Relaxed surfaces of Zr15N10Pb6 (P-3m1)

Miller indices refer to the conventional cell with roughly a = 3.3 Å, c = 55.1 Å. A slab's termination, or an adsorbate's site, needn't be the most stable one. Unless it was free, the lattice is the bulk crystal's, which may come from another functional.

A (0001) slab (10 N, 6 Pb and 15 Zr atoms), relaxed in r2SCAN:
31
Lattice="3.2664 0 0 -1.6332 2.8288 0 0 0 66.6353" pbc="T T F"
Pb 0 0 7.491
Zr 0 1.886 10.175
N 1.633 0.943 11.466
Zr 0 0 12.767
N 0 1.886 14.067
Zr 1.633 0.943 15.403
Pb 0 0 17.906
Zr 1.633 0.943 20.414
N 0 1.886 21.754
Zr 0 0 23.04
N 1.633 0.943 24.327
Zr 0 1.886 25.666
Pb 0 0 28.179
Zr 0 1.886 30.692
N 1.633 0.943 32.031
Zr 0 0 33.318
N 0 1.886 34.605
Zr 1.633 0.943 35.944
Pb 0 0 38.457
Zr 1.633 0.943 40.969
N 0 1.886 42.308
Zr 0 0 43.596
N 1.633 0.943 44.882
Zr 0 1.886 46.221
Pb 0 0 48.729
Zr 0 1.886 51.233
N 1.633 0.943 52.568
Zr 0 0 53.868
N 0 1.886 55.169
Zr 1.633 0.943 56.46
Pb 0 0 59.145
